Relaxed structures from a DFT study of P(OMe)3 adsorbed on bare Cu(111)

They can include metastable forms and reference structures, such as a clean host or a free molecule. Learned potentials proposed many of the starting structures, and made any amorphous part.

A slab (C3Cu64H9O3P), relaxed in r2SCAN+rVV10 with the first 32 atoms held:
80
Lattice="10.07 0 0 -5.035 8.7209 0 0 0 27" pbc="T T F"
Cu 0 1.454 5
Cu 2.518 1.454 5
Cu 5.035 1.454 5
Cu 7.553 1.454 5
Cu -1.259 3.634 5
Cu 1.259 3.634 5
Cu 3.776 3.634 5
Cu 6.294 3.634 5
Cu -2.518 5.814 5
Cu 0 5.814 5
Cu 2.518 5.814 5
Cu 5.035 5.814 5
Cu -3.776 7.994 5
Cu -1.259 7.994 5
Cu 1.259 7.994 5
Cu 3.776 7.994 5
Cu 1.259 0.727 7.056
Cu 3.776 0.727 7.056
Cu 6.294 0.727 7.056
Cu 8.811 0.727 7.056
Cu 0 2.907 7.056
Cu 2.518 2.907 7.056
Cu 5.035 2.907 7.056
Cu 7.553 2.907 7.056
Cu -1.259 5.087 7.056
Cu 1.259 5.087 7.056
Cu 3.776 5.087 7.056
Cu 6.294 5.087 7.056
Cu -2.518 7.267 7.056
Cu 0 7.267 7.056
Cu 2.518 7.267 7.056
Cu 5.035 7.267 7.056
Cu 2.484 0.023 9.094
Cu 5.002 0.03 9.125
Cu 7.509 0.019 9.104
Cu 10.035 0.024 9.091
Cu 1.221 2.205 9.088
Cu 3.756 2.193 9.119
Cu 6.24 2.195 9.115
Cu 8.773 2.204 9.088
Cu -0.037 4.381 9.089
Cu 2.479 4.378 9.09
Cu 4.996 4.379 9.098
Cu 7.517 4.382 9.092
Cu -1.295 6.561 9.093
Cu 1.221 6.568 9.106
Cu 3.739 6.56 9.096
Cu 6.256 6.56 9.099
Cu -0.052 1.482 11.126
Cu 2.442 1.487 11.108
Cu 7.526 1.494 11.103
Cu -1.302 3.664 11.125
Cu 1.207 3.664 11.128
Cu 3.719 3.68 11.131
Cu 6.249 3.683 11.113
Cu -2.567 5.842 11.133
Cu -0.054 5.828 11.12
Cu 2.478 5.828 11.125
Cu 4.988 5.845 11.138
Cu -3.831 8.02 11.128
Cu -1.331 8.003 11.112
Cu 3.749 8.016 11.118
Cu 4.976 1.501 11.246
Cu 1.234 7.987 11.153
P 5.102 0.933 13.353
H 2.349 1.522 13.542
O 1.169 8.483 13.476
H 6.137 3.713 13.566
H 7.42 2.562 14.03
O 3.882 0.21 14.1
C 6.463 2.997 14.331
C 2.687 0.939 14.41
O 5.471 1.98 14.52
H 2.245 7.106 14.506
H 0.476 6.875 14.592
C 1.284 7.604 14.616
H 1.927 0.2 14.652
H 2.868 1.605 15.254
H 6.566 3.506 15.288
H 1.251 8.182 15.539

A slab (C3Cu64H9O3P), relaxed in r2SCAN+rVV10 with the first 32 atoms held:
80
Lattice="10.07 0 0 -5.035 8.7209 0 0 0 27" pbc="T T F"
Cu 0 1.454 5
Cu 2.518 1.454 5
Cu 5.035 1.454 5
Cu 7.553 1.454 5
Cu -1.259 3.634 5
Cu 1.259 3.634 5
Cu 3.776 3.634 5
Cu 6.294 3.634 5
Cu -2.518 5.814 5
Cu 0 5.814 5
Cu 2.518 5.814 5
Cu 5.035 5.814 5
Cu -3.776 7.994 5
Cu -1.259 7.994 5
Cu 1.259 7.994 5
Cu 3.776 7.994 5
Cu 1.259 0.727 7.056
Cu 3.776 0.727 7.056
Cu 6.294 0.727 7.056
Cu 8.811 0.727 7.056
Cu 0 2.907 7.056
Cu 2.518 2.907 7.056
Cu 5.035 2.907 7.056
Cu 7.553 2.907 7.056
Cu -1.259 5.087 7.056
Cu 1.259 5.087 7.056
Cu 3.776 5.087 7.056
Cu 6.294 5.087 7.056
Cu -2.518 7.267 7.056
Cu 0 7.267 7.056
Cu 2.518 7.267 7.056
Cu 5.035 7.267 7.056
Cu 2.479 0.021 9.091
Cu 4.999 0.02 9.096
Cu 7.516 0.021 9.098
Cu 10.034 0.025 9.104
Cu 1.215 2.213 9.125
Cu 3.74 2.205 9.091
Cu 6.258 2.204 9.093
Cu 8.783 2.199 9.109
Cu -0.024 4.375 9.115
Cu 2.463 4.376 9.123
Cu 4.997 4.383 9.092
Cu 7.517 4.383 9.09
Cu -1.297 6.562 9.089
Cu 1.225 6.561 9.097
Cu 3.741 6.56 9.091
Cu 6.254 6.56 9.087
Cu 2.496 1.466 11.104
Cu 4.995 1.478 11.128
Cu 7.489 1.477 11.128
Cu -1.333 3.668 11.114
Cu 3.75 3.663 11.115
Cu 6.246 3.663 11.128
Cu -2.569 5.845 11.12
Cu 4.99 5.842 11.13
Cu -0.049 5.871 11.108
Cu 2.477 5.862 11.129
Cu -3.816 8.004 11.116
Cu -1.305 8.024 11.129
Cu 1.211 8.03 11.137
Cu 3.722 8.011 11.127
Cu -0.068 1.447 11.151
Cu 1.223 3.682 11.246
P 0.802 3.284 13.354
O 0.37 1.738 13.487
H -0.092 5.95 13.543
H 3.707 3.844 13.56
H 3.402 2.159 14.061
O -0.452 3.961 14.089
C 3.27 3.207 14.339
C -0.446 5.361 14.4
H 9.815 0.113 14.529
O 1.883 3.521 14.524
C -0.33 1.194 14.627
H 8.697 1.506 14.593
H -1.476 5.635 14.613
H 3.759 3.409 15.29
H 0.195 5.544 15.263
H 0.141 1.531 15.551

A slab (C3Cu64H9O3P), relaxed in r2SCAN+rVV10 with the first 32 atoms held:
80
Lattice="10.07 0 0 -5.035 8.7209 0 0 0 27" pbc="T T F"
Cu 0 1.454 5
Cu 2.518 1.454 5
Cu 5.035 1.454 5
Cu 7.553 1.454 5
Cu -1.259 3.634 5
Cu 1.259 3.634 5
Cu 3.776 3.634 5
Cu 6.294 3.634 5
Cu -2.518 5.814 5
Cu 0 5.814 5
Cu 2.518 5.814 5
Cu 5.035 5.814 5
Cu -3.776 7.994 5
Cu -1.259 7.994 5
Cu 1.259 7.994 5
Cu 3.776 7.994 5
Cu 1.259 0.727 7.056
Cu 3.776 0.727 7.056
Cu 6.294 0.727 7.056
Cu 8.811 0.727 7.056
Cu 0 2.907 7.056
Cu 2.518 2.907 7.056
Cu 5.035 2.907 7.056
Cu 7.553 2.907 7.056
Cu -1.259 5.087 7.056
Cu 1.259 5.087 7.056
Cu 3.776 5.087 7.056
Cu 6.294 5.087 7.056
Cu -2.518 7.267 7.056
Cu 0 7.267 7.056
Cu 2.518 7.267 7.056
Cu 5.035 7.267 7.056
Cu 2.489 0.019 9.109
Cu 4.991 0.033 9.125
Cu 7.516 0.025 9.091
Cu 10.034 0.023 9.093
Cu 1.224 2.203 9.09
Cu 3.752 2.195 9.115
Cu 6.239 2.196 9.122
Cu 8.774 2.203 9.092
Cu -0.04 4.38 9.087
Cu 2.479 4.381 9.089
Cu 5.001 4.381 9.097
Cu 7.517 4.38 9.091
Cu -1.295 6.566 9.104
Cu 1.22 6.562 9.091
Cu 3.74 6.561 9.097
Cu 6.257 6.561 9.099
Cu -0.048 1.482 11.128
Cu 2.443 1.487 11.114
Cu 7.525 1.483 11.115
Cu -1.303 3.662 11.13
Cu 1.207 3.664 11.119
Cu 3.726 3.692 11.108
Cu 6.253 3.683 11.128
Cu -2.572 5.831 11.128
Cu -0.04 5.824 11.116
Cu 2.471 5.844 11.129
Cu 4.987 5.85 11.137
Cu -3.839 8.017 11.129
Cu -1.326 7.987 11.15
Cu 1.238 8.007 11.104
Cu 3.736 8.019 11.129
Cu 4.998 1.502 11.245
P 4.578 1.103 13.352
H 3.636 3.755 13.545
O -0.862 8.271 13.488
H 7.47 1.714 13.556
H 7.197 0.026 14.067
O 3.311 1.758 14.084
C 7.046 1.073 14.339
C 3.293 3.157 14.4
O 5.654 1.363 14.523
H -1.447 6.637 14.539
H 2.258 3.412 14.614
C -1.543 7.716 14.635
H -2.592 8.007 14.607
H 7.531 1.29 15.289
H 3.931 3.348 15.264
H -1.073 8.065 15.554

A slab (C3Cu64H9O3P), relaxed in r2SCAN+rVV10 with the first 32 atoms held:
80
Lattice="10.07 0 0 -5.035 8.7209 0 0 0 27" pbc="T T F"
Cu 0 1.454 5
Cu 2.518 1.454 5
Cu 5.035 1.454 5
Cu 7.553 1.454 5
Cu -1.259 3.634 5
Cu 1.259 3.634 5
Cu 3.776 3.634 5
Cu 6.294 3.634 5
Cu -2.518 5.814 5
Cu 0 5.814 5
Cu 2.518 5.814 5
Cu 5.035 5.814 5
Cu -3.776 7.994 5
Cu -1.259 7.994 5
Cu 1.259 7.994 5
Cu 3.776 7.994 5
Cu 1.259 0.727 7.056
Cu 3.776 0.727 7.056
Cu 6.294 0.727 7.056
Cu 8.811 0.727 7.056
Cu 0 2.907 7.056
Cu 2.518 2.907 7.056
Cu 5.035 2.907 7.056
Cu 7.553 2.907 7.056
Cu -1.259 5.087 7.056
Cu 1.259 5.087 7.056
Cu 3.776 5.087 7.056
Cu 6.294 5.087 7.056
Cu -2.518 7.267 7.056
Cu 0 7.267 7.056
Cu 2.518 7.267 7.056
Cu 5.035 7.267 7.056
Cu 2.479 0.02 9.095
Cu 5 0.02 9.096
Cu 7.516 0.019 9.091
Cu 10.029 0.021 9.09
Cu 1.22 2.198 9.095
Cu 3.738 2.201 9.098
Cu 6.26 2.2 9.092
Cu 8.774 2.22 9.122
Cu -0.049 4.376 9.112
Cu 2.482 4.383 9.09
Cu 5 4.383 9.089
Cu 7.529 4.38 9.127
Cu -1.302 6.555 9.11
Cu 1.222 6.561 9.09
Cu 3.738 6.565 9.087
Cu 6.26 6.558 9.105
Cu -0.035 1.463 11.13
Cu 2.475 1.476 11.135
Cu 4.981 1.476 11.13
Cu 7.495 1.462 11.113
Cu 1.238 3.649 11.106
Cu 6.22 3.644 11.106
Cu 3.731 3.659 11.13
Cu 2.473 5.843 11.122
Cu 4.967 5.842 11.114
Cu -0.03 5.859 11.112
Cu -3.831 8.034 11.126
Cu -1.304 8.036 11.126
Cu 1.211 8.02 11.131
Cu 3.727 8.019 11.13
Cu -1.294 3.64 11.244
Cu -2.586 5.876 11.154
P -1.414 4.205 13.351
H 1.342 3.66 13.538
O -2.544 5.346 13.484
H 7.701 1.402 13.562
H 6.391 2.506 14.059
O -0.205 4.959 14.088
C 7.365 2.1 14.339
C 1.007 4.258 14.397
O -1.742 3.147 14.522
H -3.647 6.693 14.526
H 1.757 5.016 14.61
C -2.674 6.218 14.628
H -1.883 6.967 14.601
H 7.297 1.579 15.292
H 0.849 3.609 15.259
H -2.62 5.638 15.549

A slab (C3Cu64H9O3P), relaxed in rev-vdW-DF2 with the first 32 atoms held:
80
Lattice="10.204 0 0 -5.102 8.8369 0 0 0 27.3591" pbc="T T F"
Cu 0 1.473 5.066
Cu 2.551 1.473 5.066
Cu 5.102 1.473 5.066
Cu 7.653 1.473 5.066
Cu -1.276 3.682 5.066
Cu 1.276 3.682 5.066
Cu 3.826 3.682 5.066
Cu 6.378 3.682 5.066
Cu -2.551 5.891 5.066
Cu 0 5.891 5.066
Cu 2.551 5.891 5.066
Cu 5.102 5.891 5.066
Cu -3.826 8.1 5.066
Cu -1.276 8.1 5.066
Cu 1.276 8.1 5.066
Cu 3.826 8.1 5.066
Cu 1.276 0.737 7.15
Cu 3.826 0.737 7.15
Cu 6.378 0.737 7.15
Cu 8.928 0.737 7.15
Cu 0 2.946 7.15
Cu 2.551 2.946 7.15
Cu 5.102 2.946 7.15
Cu 7.653 2.946 7.15
Cu -1.276 5.155 7.15
Cu 1.276 5.155 7.15
Cu 3.826 5.155 7.15
Cu 6.378 5.155 7.15
Cu -2.551 7.364 7.15
Cu 0 7.364 7.15
Cu 2.552 7.364 7.15
Cu 5.102 7.364 7.15
Cu 2.515 0.019 9.214
Cu 5.069 0.019 9.214
Cu 7.619 0.017 9.208
Cu 10.165 0.021 9.209
Cu 1.239 2.225 9.212
Cu 3.791 2.229 9.216
Cu 6.346 2.228 9.209
Cu 8.894 2.25 9.243
Cu -0.049 4.432 9.234
Cu 2.518 4.44 9.207
Cu 5.069 4.44 9.207
Cu 7.633 4.435 9.246
Cu -1.315 6.642 9.224
Cu 1.242 6.647 9.207
Cu 6.345 6.645 9.219
Cu 3.79 6.651 9.207
Cu 1.259 3.695 11.249
Cu -0.031 1.481 11.277
Cu 2.513 1.494 11.283
Cu 5.052 1.493 11.277
Cu 7.6 1.478 11.254
Cu 3.785 3.706 11.278
Cu 6.309 3.692 11.251
Cu -0.026 5.935 11.256
Cu 2.511 5.917 11.271
Cu 5.042 5.917 11.264
Cu -2.612 5.952 11.286
Cu -3.877 8.136 11.275
Cu -1.316 8.139 11.275
Cu 1.233 8.124 11.279
Cu 3.782 8.123 11.28
Cu -1.308 3.688 11.406
P -1.432 4.218 13.562
H 7.685 1.448 13.724
H 1.394 3.719 13.716
O -2.552 5.383 13.713
H 6.433 2.588 14.329
O -0.203 4.945 14.325
C 7.411 2.132 14.548
C 1.007 4.224 14.621
O -1.78 3.138 14.732
H -3.669 6.711 14.786
C -2.702 6.207 14.897
H -1.89 6.944 14.936
H 1.739 4.97 14.951
H 0.822 3.482 15.411
H 7.362 1.569 15.489
H -2.694 5.581 15.799

A slab (C3Cu64H9O3P), relaxed in vdW-DF2 with the first 32 atoms held:
80
Lattice="10.6168 0 0 -5.3084 9.1944 0 0 0 28.4661" pbc="T T F"
Cu 0 1.533 5.271
Cu 2.655 1.533 5.271
Cu 5.308 1.533 5.271
Cu 7.963 1.533 5.271
Cu -1.327 3.831 5.271
Cu 1.327 3.831 5.271
Cu 3.981 3.831 5.271
Cu 6.636 3.831 5.271
Cu -2.655 6.13 5.271
Cu 0 6.13 5.271
Cu 2.655 6.13 5.271
Cu 5.308 6.13 5.271
Cu -3.981 8.428 5.271
Cu -1.327 8.428 5.271
Cu 1.327 8.428 5.271
Cu 3.981 8.428 5.271
Cu 1.327 0.766 7.439
Cu 3.981 0.766 7.439
Cu 6.636 0.766 7.439
Cu 9.289 0.766 7.439
Cu 0 3.065 7.439
Cu 2.655 3.065 7.439
Cu 5.308 3.065 7.439
Cu 7.963 3.065 7.439
Cu -1.327 5.363 7.439
Cu 1.327 5.363 7.439
Cu 3.981 5.363 7.439
Cu 6.636 5.363 7.439
Cu -2.655 7.662 7.439
Cu 0 7.662 7.439
Cu 2.655 7.662 7.439
Cu 5.308 7.662 7.439
Cu 2.626 0.014 9.585
Cu 5.283 0.015 9.584
Cu 7.939 0.01 9.573
Cu 10.587 0.015 9.576
Cu -1.352 2.345 9.632
Cu 1.3 2.308 9.576
Cu 3.953 2.314 9.585
Cu 6.611 2.312 9.575
Cu -0.05 4.602 9.624
Cu 2.63 4.615 9.572
Cu 5.282 4.616 9.574
Cu 7.958 4.603 9.63
Cu -1.355 6.908 9.585
Cu 1.305 6.91 9.572
Cu 3.954 6.914 9.579
Cu 6.605 6.91 9.58
Cu -0.009 1.522 11.728
Cu 2.633 1.542 11.745
Cu 5.271 1.542 11.741
Cu 7.92 1.52 11.7
Cu 1.336 3.833 11.695
Cu 3.954 3.847 11.743
Cu 6.569 3.829 11.699
Cu 2.632 6.146 11.737
Cu 5.267 6.147 11.731
Cu -2.701 6.191 11.71
Cu -0.007 6.176 11.703
Cu -4.016 8.45 11.745
Cu 1.302 8.442 11.741
Cu 3.954 8.438 11.743
Cu -1.353 8.456 11.743
Cu -1.344 3.822 11.955
P -1.458 4.242 14.267
H 8.013 1.444 14.378
H 1.418 3.752 14.385
O -2.599 5.388 14.477
O -0.196 4.955 15.03
H 6.822 2.59 15.055
C 7.781 2.097 15.222
C 1.045 4.222 15.298
O -1.771 3.089 15.409
H 1.759 4.966 15.641
H -3.752 6.636 15.623
C -2.802 6.123 15.74
H -1.992 6.838 15.874
H 7.754 1.519 16.143
H 0.868 3.469 16.066
H -2.84 5.427 16.577

The free adsorbate (C3H9O3P), relaxed in rev-vdW-DF2:
16
C3H9O3P
P 0.62 -0.677 0.434
C -1.935 -1.343 0.341
O -0.987 -0.269 0.301
H -2.885 -0.932 0.704
H -1.605 -2.147 1.02
H -2.083 -1.766 -0.665
C 0.8 -0.068 -2.177
O 1.063 -0.988 -1.096
H 1.512 0.767 -2.144
H -0.226 0.322 -2.114
H 0.929 -0.633 -3.107
C 0.943 1.573 1.758
O 1.173 0.869 0.531
H -0.103 1.907 1.822
H 1.609 2.444 1.76
H 1.175 0.941 2.632

The free adsorbate (C3H9O3P), relaxed in vdW-DF2:
16
C3H9O3P
P 0.636 -0.695 0.437
C -1.967 -1.37 0.345
O -0.996 -0.283 0.327
H -2.924 -0.931 0.623
H -1.69 -2.135 1.075
H -2.046 -1.826 -0.644
C 0.795 -0.054 -2.217
O 1.065 -0.994 -1.119
H 1.48 0.789 -2.155
H -0.235 0.298 -2.169
H 0.962 -0.613 -3.135
C 0.966 1.595 1.794
O 1.194 0.871 0.55
H -0.076 1.912 1.859
H 1.619 2.463 1.769
H 1.216 0.974 2.659
